Relaxed structures: P63/mmc Tb(0001) on Fm-3m LaSe(100)

5 cells of Tb(0001) on 3 of LaSe(100), with [1-100] along [001]; the film is strained by +0.4% and −3.4% in the plane and +1.2% along its normal. The learned potential PET-MAD placed the film on the substrate, for up to three pairs of terminations. DFT then relaxed up to 6 Å on each side of the interface, with the rest of the substrate held and the rest of the film rigid, and the same atoms of each slab alone.

The interface (La12Se12Tb25), relaxed in r2SCAN+rVV10:
49
Lattice="4.3016 4.3016 0 -8.6033 4.3016 0 0 0 38.4" pbc="T T F"
Se -0.001 0.008 7.446
Se -4.303 4.31 7.446
Se -0.001 4.31 7.446
La -2.153 2.159 7.74
La 2.149 2.159 7.74
La -2.153 6.461 7.74
La -0.001 0.003 10.596
Se -2.152 2.154 10.641
Se 2.15 2.154 10.641
La -4.303 4.304 10.596
La -0.001 4.304 10.596
Se -2.152 6.455 10.641
Se -4.324 4.29 13.595
Se -0.013 4.301 13.619
Se 4.28 4.286 13.592
La 2.123 2.144 13.711
La -2.17 6.436 13.711
La -2.17 2.138 13.776
La -0.187 4.135 16.608
La -4.314 4.296 16.556
La 4.278 4.311 16.558
Se 2.14 2.151 16.802
Se -2.171 6.462 16.811
Se -2.343 1.982 17.076
Tb -4.372 2.404 19.463
Tb 2.365 4.284 19.48
Tb -6.905 5.253 19.531
Tb -3.408 6.054 19.542
Tb -1.046 3.308 19.787
Tb -5.017 4.457 22.31
Tb -4.209 7.955 22.326
Tb -2.524 1.844 22.365
Tb 0.996 2.734 22.409
Tb -1.631 5.361 22.409
Tb -4.456 2.481 25.214
Tb -1.014 3.341 25.214
Tb 2.427 4.202 25.214
Tb -7.037 5.062 25.214
Tb -3.595 5.922 25.214
Tb -2.476 1.873 28.11
Tb 0.966 2.734 28.11
Tb -5.057 4.454 28.11
Tb -1.615 5.315 28.11
Tb -4.196 7.896 28.11
Tb -4.445 2.477 30.875
Tb -1.004 3.337 30.875
Tb 2.438 4.198 30.875
Tb -7.026 5.058 30.875
Tb -3.585 5.918 30.875

The strained slab of P63/mmc Tb(0001) alone (Tb25), relaxed in r2SCAN+rVV10:
25
Lattice="4.3016 4.3016 0 -8.6033 4.3016 0 0 0 25.6" pbc="T T F"
Tb -4.486 2.475 7.135
Tb -1.042 3.337 7.146
Tb 2.397 4.195 7.137
Tb -7.068 5.056 7.141
Tb -3.625 5.917 7.143
Tb -2.518 1.87 9.908
Tb 0.927 2.73 9.911
Tb -5.098 4.45 9.911
Tb -1.656 5.312 9.911
Tb -4.239 7.891 9.912
Tb -4.497 2.476 12.804
Tb -1.056 3.336 12.804
Tb 2.385 4.197 12.804
Tb -7.078 5.057 12.804
Tb -3.637 5.917 12.804
Tb -2.517 1.868 15.7
Tb 0.924 2.729 15.7
Tb -5.098 4.449 15.7
Tb -1.657 5.31 15.7
Tb -4.238 7.891 15.7
Tb -4.487 2.472 18.465
Tb -1.045 3.332 18.465
Tb 2.396 4.193 18.465
Tb -7.068 5.053 18.465
Tb -3.626 5.913 18.465
